Relaxed structures: Fm-3m NaCl(110) on Pna21 ZnGeN2(010)

4 cells of NaCl(110) on 3 of ZnGeN2(010), with [001] along [100]; the film is strained by −1.0% and −2.0% in the plane and +1.2% along its normal. The learned potential PET-MAD placed the film on the substrate, for up to three pairs of terminations. DFT then relaxed up to 6 Å on each side of the interface, with the rest of the substrate held and the rest of the film rigid, and the same atoms of each slab alone.

The interface (40 Cl, 36 Ge, 72 N, 40 Na and 36 Zn atoms), relaxed in r2SCAN+rVV10:
224
Lattice="0 5.4392 0 -15.5458 0 0 0 0 51.84" pbc="T T F"
N -12.382 2.27 6.744
N -7.2 2.27 6.744
N -2.019 2.27 6.744
N -14.796 0.405 7.026
N -9.614 0.405 7.026
N -4.432 0.405 7.026
Zn -10.514 2.155 7.05
Zn -5.332 2.155 7.05
Zn -0.15 2.155 7.05
Ge -13.048 0.713 7.19
Ge -7.866 0.713 7.19
Ge -2.684 0.713 7.19
Zn -12.967 3.211 8.439
Zn -7.785 3.211 8.439
Zn -2.603 3.211 8.439
N -12.213 5.062 8.397
N -7.031 5.062 8.397
N -1.85 5.062 8.397
Ge -15.534 5.018 8.495
Ge -10.352 5.018 8.495
Ge -5.17 5.018 8.495
N -14.993 3.254 8.6
N -9.811 3.254 8.6
N -4.629 3.254 8.6
N -14.993 0.531 10.019
N -9.811 0.531 10.019
N -4.629 0.531 10.019
Ge -10.372 2.307 10.118
Ge -5.19 2.307 10.118
Ge -0.008 2.307 10.118
Zn -12.957 0.462 10.159
Zn -7.775 0.462 10.159
Zn -2.593 0.462 10.159
N -12.232 2.367 10.197
N -7.05 2.367 10.197
N -1.868 2.367 10.197
N -14.815 3.08 11.623
N -9.633 3.08 11.623
N -4.451 3.08 11.623
Ge -12.955 3.138 11.718
Ge -7.773 3.138 11.718
Ge -2.591 3.138 11.718
Zn -15.542 4.986 11.711
Zn -10.36 4.986 11.711
Zn -5.178 4.986 11.711
N -12.394 4.909 11.815
N -7.212 4.909 11.815
N -2.03 4.909 11.815
N -12.394 2.189 13.223
N -7.212 2.189 13.223
N -2.03 2.189 13.223
Ge -12.955 0.418 13.32
Ge -7.773 0.418 13.32
Ge -2.591 0.418 13.32
Zn -15.542 2.267 13.327
Zn -10.36 2.267 13.327
Zn -5.178 2.267 13.327
N -14.815 0.36 13.415
N -9.633 0.36 13.415
N -4.451 0.36 13.415
N -12.224 5.079 14.833
N -7.042 5.079 14.833
N -1.86 5.079 14.833
Zn -12.951 3.172 14.921
Zn -7.769 3.172 14.921
Zn -2.587 3.172 14.921
Ge -10.364 5.021 14.928
Ge -5.182 5.021 14.928
Ge 0 5.021 14.928
N -14.985 3.25 15.025
N -9.803 3.25 15.025
N -4.621 3.25 15.025
N -14.985 0.53 16.433
N -9.803 0.53 16.433
N -4.621 0.53 16.433
Zn -12.951 0.453 16.537
Zn -7.769 0.453 16.537
Zn -2.587 0.453 16.537
Ge -10.364 2.301 16.53
Ge -5.182 2.301 16.53
Ge 0 2.301 16.53
N -12.224 2.36 16.625
N -7.042 2.36 16.625
N -1.86 2.36 16.625
N -14.815 3.08 18.043
N -9.633 3.08 18.043
N -4.451 3.08 18.043
Ge -12.955 3.138 18.138
Ge -7.773 3.138 18.138
Ge -2.591 3.138 18.138
Zn -15.542 4.986 18.131
Zn -10.36 4.986 18.131
Zn -5.178 4.986 18.131
N -12.394 4.909 18.235
N -7.212 4.909 18.235
N -2.03 4.909 18.235
N -12.394 2.189 19.643
N -7.212 2.189 19.643
N -2.03 2.189 19.643
Ge -12.957 0.418 19.741
Ge -7.772 0.417 19.742
Ge -2.588 0.417 19.741
Zn -15.541 2.27 19.742
Zn -10.361 2.267 19.741
Zn -5.182 2.261 19.735
N -14.816 0.367 19.83
N -9.631 0.366 19.819
N -4.448 0.362 19.822
Zn -12.948 3.182 21.325
Zn -7.775 3.174 21.338
Zn -2.592 3.177 21.316
Ge -10.367 5.023 21.321
Ge -5.187 5.014 21.319
Ge -0.002 5.032 21.345
N -12.226 5.088 21.251
N -7.046 5.079 21.254
N -1.864 5.08 21.253
N -4.631 3.24 21.421
N -14.987 3.259 21.424
N -9.808 3.251 21.427
N -9.777 0.542 22.817
N -4.62 0.531 22.826
N -14.985 0.551 22.849
Ge -5.186 2.288 22.947
Zn -12.962 0.493 23.005
Zn -7.767 0.462 23.02
Zn -2.596 0.478 22.996
Ge -15.526 2.32 22.951
Ge -10.338 2.3 22.962
N -12.202 2.35 23.058
N -7.041 2.338 23.077
N -1.847 2.34 23.058
Ge -2.702 3.379 24.305
Zn -10.457 4.864 24.321
Zn -5.34 4.872 24.339
N -9.608 3.101 24.441
N -4.464 3.108 24.414
N -14.783 3.154 24.4
Ge -7.828 3.32 24.43
Ge -12.992 3.376 24.36
Zn -0.116 4.986 24.481
N -12.331 4.995 24.636
N -7.216 4.972 24.705
N -2.069 4.974 24.669
Na -15.296 2.748 26.61
Cl -15.122 0.102 26.715
Cl -7.303 2.49 26.84
Cl -12.407 2.568 26.809
Na -12.409 5.339 26.918
Na -7.329 5.259 27.032
Na -2.44 5.312 26.977
Cl -2.484 2.548 27.063
Na -5.19 2.522 28.85
Cl -5.241 5.239 28.88
Na -9.173 2.513 29.014
Cl -9.267 5.23 28.978
Na -1.516 2.423 29.55
Na -13.016 2.474 29.465
Cl -13.045 5.192 29.482
Cl -1.484 5.15 29.504
Cl -7.227 2.5 31.019
Na -7.24 5.22 31.03
Cl -11.017 2.481 31.191
Cl -3.523 2.468 31.213
Na -11.041 5.201 31.214
Na -3.5 5.187 31.204
Cl -15.019 2.465 31.26
Na -15.034 5.185 31.286
Na -13.091 2.479 33.212
Na -9.204 2.479 33.212
Na -5.318 2.479 33.212
Na -1.431 2.479 33.212
Cl -13.091 5.198 33.212
Cl -9.204 5.198 33.212
Cl -5.318 5.198 33.212
Cl -1.431 5.198 33.212
Cl -15.034 2.479 35.199
Cl -11.148 2.479 35.199
Cl -7.261 2.479 35.199
Cl -3.375 2.479 35.199
Na -15.034 5.198 35.199
Na -11.148 5.198 35.199
Na -7.261 5.198 35.199
Na -3.375 5.198 35.199
Na -13.091 2.479 37.185
Na -9.204 2.479 37.185
Na -5.318 2.479 37.185
Na -1.431 2.479 37.185
Cl -13.091 5.198 37.185
Cl -9.204 5.198 37.185
Cl -5.318 5.198 37.185
Cl -1.431 5.198 37.185
Cl -15.034 2.479 39.171
Cl -11.148 2.479 39.171
Cl -7.261 2.479 39.171
Cl -3.375 2.479 39.171
Na -15.034 5.198 39.171
Na -11.148 5.198 39.171
Na -7.261 5.198 39.171
Na -3.375 5.198 39.171
Na -13.093 2.479 41.122
Na -9.206 2.479 41.122
Na -5.32 2.479 41.122
Na -1.434 2.479 41.122
Cl -13.089 5.198 41.175
Cl -9.203 5.198 41.175
Cl -5.316 5.198 41.175
Cl -1.43 5.198 41.175
Cl -15.036 2.478 43.111
Cl -11.149 2.478 43.111
Cl -7.263 2.478 43.111
Cl -3.376 2.478 43.111
Na -15.029 5.198 43.22
Na -11.142 5.198 43.22
Na -7.256 5.198 43.22
Na -3.369 5.198 43.22
Na -13.096 2.479 44.955
Na -9.209 2.479 44.955
Na -5.323 2.479 44.955
Na -1.436 2.479 44.955
Cl -13.086 5.197 45.164
Cl -9.199 5.197 45.164
Cl -5.313 5.197 45.164
Cl -1.426 5.197 45.164

The strained slab of Fm-3m NaCl(110) alone (40 Cl and 40 Na atoms), relaxed in r2SCAN+rVV10:
80
Lattice="0 5.4392 0 -15.5458 0 0 0 0 33.6" pbc="T T F"
Cl -1.399 5.179 6.862
Na -1.395 2.458 7.038
Cl -14.943 2.462 8.826
Cl -7.408 2.459 8.801
Cl -3.383 2.463 8.819
Na -15.062 5.183 8.892
Na -3.264 5.183 8.87
Na -7.397 5.182 8.979
Na -5.375 2.462 10.715
Cl -5.324 5.181 10.744
Na -1.437 2.465 10.801
Cl -13.107 5.182 10.8
Na -13.182 2.465 10.886
Na -9.14 2.461 10.883
Cl -9.254 5.18 10.862
Cl -1.428 5.183 10.865
Cl -15.069 2.463 12.829
Cl -11.166 2.463 12.772
Cl -7.242 2.462 12.818
Cl -3.408 2.463 12.774
Na -15.024 5.182 12.807
Na -11.187 5.184 12.775
Na -7.279 5.18 12.792
Na -3.399 5.183 12.805
Na -13.107 2.464 14.787
Na -9.22 2.464 14.787
Na -5.334 2.464 14.787
Na -1.447 2.464 14.787
Cl -13.107 5.184 14.787
Cl -9.22 5.184 14.787
Cl -5.334 5.184 14.787
Cl -1.447 5.184 14.787
Cl -15.05 2.464 16.773
Cl -11.164 2.464 16.773
Cl -7.277 2.464 16.773
Cl -3.391 2.464 16.773
Na -15.05 5.184 16.773
Na -11.164 5.184 16.773
Na -7.277 5.184 16.773
Na -3.391 5.184 16.773
Na -13.107 2.464 18.759
Na -9.22 2.464 18.759
Na -5.334 2.464 18.759
Na -1.447 2.464 18.759
Cl -13.107 5.184 18.759
Cl -9.22 5.184 18.759
Cl -5.334 5.184 18.759
Cl -1.447 5.184 18.759
Cl -15.05 2.464 20.745
Cl -11.164 2.464 20.745
Cl -7.277 2.464 20.745
Cl -3.391 2.464 20.745
Na -15.05 5.184 20.745
Na -11.164 5.184 20.745
Na -7.277 5.184 20.745
Na -3.391 5.184 20.745
Na -13.109 2.464 22.696
Na -9.223 2.464 22.696
Na -5.336 2.464 22.696
Na -1.45 2.464 22.696
Cl -13.105 5.183 22.749
Cl -9.219 5.183 22.749
Cl -5.332 5.183 22.749
Cl -1.446 5.183 22.749
Cl -15.052 2.463 24.685
Cl -11.165 2.463 24.685
Cl -7.279 2.463 24.685
Cl -3.392 2.463 24.685
Na -15.045 5.184 24.794
Na -11.158 5.184 24.794
Na -7.272 5.184 24.794
Na -3.385 5.184 24.794
Na -13.112 2.465 26.529
Na -9.225 2.465 26.529
Na -5.339 2.465 26.529
Na -1.452 2.465 26.529
Cl -13.102 5.182 26.738
Cl -9.215 5.182 26.738
Cl -5.329 5.182 26.738
Cl -1.442 5.182 26.738

The interface (40 Cl, 36 Ge, 72 N, 40 Na and 36 Zn atoms), relaxed in r2SCAN+rVV10:
224
Lattice="0 5.4392 0 -15.5458 0 0 0 0 51.84" pbc="T T F"
N -14.841 3.039 6.768
N -9.659 3.039 6.768
N -4.477 3.039 6.768
N -12.385 4.91 7.021
N -7.203 4.91 7.021
N -2.021 4.91 7.021
Zn -10.479 4.74 7.087
Zn -5.297 4.74 7.087
Zn -0.115 4.74 7.087
Ge -13.172 3.295 7.177
Ge -7.99 3.295 7.177
Ge -2.808 3.295 7.177
N -12.376 2.18 8.392
Zn -10.367 2.222 8.448
N -7.195 2.18 8.392
Zn -5.185 2.222 8.448
N -2.013 2.18 8.392
Zn -0.003 2.222 8.448
Ge -12.966 0.425 8.498
Ge -7.784 0.425 8.498
Ge -2.602 0.425 8.498
N -14.823 0.347 8.603
N -9.641 0.347 8.603
N -4.459 0.347 8.603
N -12.231 5.092 10.026
N -7.049 5.092 10.026
N -1.867 5.092 10.026
Ge -10.369 5.018 10.133
Ge -5.187 5.018 10.133
Ge -0.005 5.018 10.133
N -14.995 3.241 10.207
Zn -12.961 3.19 10.155
N -9.813 3.241 10.207
Zn -7.779 3.19 10.155
N -4.631 3.241 10.207
Zn -2.597 3.19 10.155
N -14.985 0.53 11.625
N -9.803 0.53 11.625
N -4.621 0.53 11.625
Zn -12.951 0.453 11.729
Zn -7.769 0.453 11.729
Zn -2.587 0.453 11.729
Ge -10.364 2.301 11.722
Ge -5.182 2.301 11.722
Ge 0 2.301 11.722
N -12.224 2.36 11.817
N -7.042 2.36 11.817
N -1.86 2.36 11.817
N -14.815 3.08 13.235
N -9.633 3.08 13.235
N -4.451 3.08 13.235
Ge -12.955 3.138 13.33
Ge -7.773 3.138 13.33
Ge -2.591 3.138 13.33
Zn -15.542 4.986 13.323
Zn -10.36 4.986 13.323
Zn -5.178 4.986 13.323
N -12.394 4.909 13.427
N -7.212 4.909 13.427
N -2.03 4.909 13.427
N -12.394 2.189 14.835
N -7.212 2.189 14.835
N -2.03 2.189 14.835
Ge -12.955 0.418 14.931
Ge -7.773 0.418 14.931
Ge -2.591 0.418 14.931
Zn -15.542 2.267 14.939
Zn -10.36 2.267 14.939
Zn -5.178 2.267 14.939
N -14.815 0.36 15.027
N -9.633 0.36 15.027
N -4.451 0.36 15.027
N -12.224 5.079 16.445
N -7.042 5.079 16.445
N -1.86 5.079 16.445
Zn -12.951 3.172 16.532
Zn -7.769 3.172 16.532
Zn -2.587 3.172 16.532
Ge -10.364 5.021 16.54
Ge -5.182 5.021 16.54
Ge 0 5.021 16.54
N -14.985 3.25 16.636
N -9.803 3.25 16.636
N -4.621 3.25 16.636
N -14.985 0.53 18.045
N -9.803 0.53 18.045
N -4.621 0.53 18.045
Zn -12.951 0.453 18.149
Zn -7.769 0.453 18.149
Zn -2.587 0.453 18.149
Ge -10.364 2.301 18.141
Ge -5.182 2.301 18.141
Ge 0 2.301 18.141
N -12.224 2.36 18.237
N -7.042 2.36 18.237
N -1.86 2.36 18.237
N -14.815 3.08 19.654
N -9.633 3.08 19.654
N -4.451 3.08 19.654
Zn -10.367 4.981 19.734
Zn -5.184 4.979 19.734
Zn 0.001 4.983 19.74
Ge -12.956 3.138 19.756
Ge -7.77 3.136 19.756
Ge -2.587 3.133 19.752
N -12.396 4.91 19.847
N -7.215 4.907 19.848
N -2.031 4.903 19.836
N -2.034 2.184 21.247
Ge -2.594 0.412 21.339
N -12.403 2.199 21.268
Zn -10.375 2.238 21.3
N -7.214 2.189 21.261
Zn -5.181 2.232 21.305
N -14.823 0.349 21.433
N -9.643 0.348 21.426
N -4.458 0.341 21.428
Ge -12.964 0.423 21.351
Ge -7.783 0.418 21.353
Zn 0.001 2.257 21.35
N -12.226 5.09 22.871
N -7.055 5.083 22.874
N -1.87 5.064 22.852
Zn -12.977 3.217 23.032
Zn -7.763 3.197 23.011
Zn -2.59 3.175 22.995
N -9.763 3.26 23.024
N -4.614 3.252 23.039
Ge -10.369 5.007 22.956
Ge -5.201 5.005 22.953
Ge -0.012 5.018 22.964
N -14.982 3.258 23.082
Ge -10.533 2.129 24.229
Ge -5.395 2.138 24.26
N -14.974 0.539 24.416
N -9.764 0.52 24.415
N -4.633 0.519 24.423
Zn -2.687 0.592 24.433
Ge -0.184 2.21 24.416
Zn -13.01 0.601 24.499
Zn -7.817 0.543 24.558
N -1.931 2.362 24.645
N -12.202 2.387 24.656
N -7.074 2.378 24.69
Cl -14.99 2.775 26.58
Na -15.281 5.409 26.627
Na -2.516 2.649 26.896
Cl -12.46 5.354 26.921
Na -7.41 2.634 27.01
Na -12.222 2.671 26.985
Cl -7.458 5.312 26.965
Cl -2.482 5.323 26.992
Cl -9.461 2.616 28.915
Cl -5.359 2.612 28.909
Na -5.408 5.333 28.889
Na -9.36 5.338 28.975
Cl -1.565 2.586 29.42
Cl -13.209 2.615 29.472
Na -13.148 5.336 29.493
Na -1.658 5.305 29.517
Na -7.389 2.61 31.005
Cl -7.389 5.329 31.021
Na -11.184 2.61 31.192
Na -3.607 2.599 31.164
Cl -11.154 5.33 31.195
Cl -3.648 5.319 31.195
Na -15.174 2.603 31.276
Cl -15.171 5.323 31.25
Cl -13.226 2.605 33.194
Cl -9.34 2.605 33.194
Cl -5.453 2.605 33.194
Cl -1.567 2.605 33.194
Na -13.226 5.325 33.194
Na -9.34 5.325 33.194
Na -5.453 5.325 33.194
Na -1.567 5.325 33.194
Na -15.169 2.605 35.181
Na -11.283 2.605 35.181
Na -7.396 2.605 35.181
Na -3.51 2.605 35.181
Cl -15.169 5.325 35.181
Cl -11.283 5.325 35.181
Cl -7.396 5.325 35.181
Cl -3.51 5.325 35.181
Cl -13.226 2.605 37.167
Cl -9.34 2.605 37.167
Cl -5.453 2.605 37.167
Cl -1.567 2.605 37.167
Na -13.226 5.325 37.167
Na -9.34 5.325 37.167
Na -5.453 5.325 37.167
Na -1.567 5.325 37.167
Na -15.169 2.605 39.153
Na -11.283 2.605 39.153
Na -7.396 2.605 39.153
Na -3.51 2.605 39.153
Cl -15.169 5.325 39.153
Cl -11.283 5.325 39.153
Cl -7.396 5.325 39.153
Cl -3.51 5.325 39.153
Na -13.228 5.325 41.104
Na -9.342 5.325 41.104
Na -5.455 5.325 41.104
Na -1.569 5.325 41.104
Cl -13.224 2.605 41.157
Cl -9.338 2.605 41.157
Cl -5.452 2.605 41.157
Cl -1.565 2.605 41.157
Cl -15.171 5.324 43.093
Cl -11.284 5.324 43.093
Cl -7.398 5.324 43.093
Cl -3.511 5.324 43.093
Na -15.164 2.605 43.202
Na -11.277 2.605 43.202
Na -7.391 2.605 43.202
Na -3.504 2.605 43.202
Na -13.231 5.325 44.937
Na -9.344 5.325 44.937
Na -5.458 5.325 44.937
Na -1.571 5.325 44.937
Cl -13.221 2.604 45.146
Cl -9.334 2.604 45.146
Cl -5.448 2.604 45.146
Cl -1.562 2.604 45.146
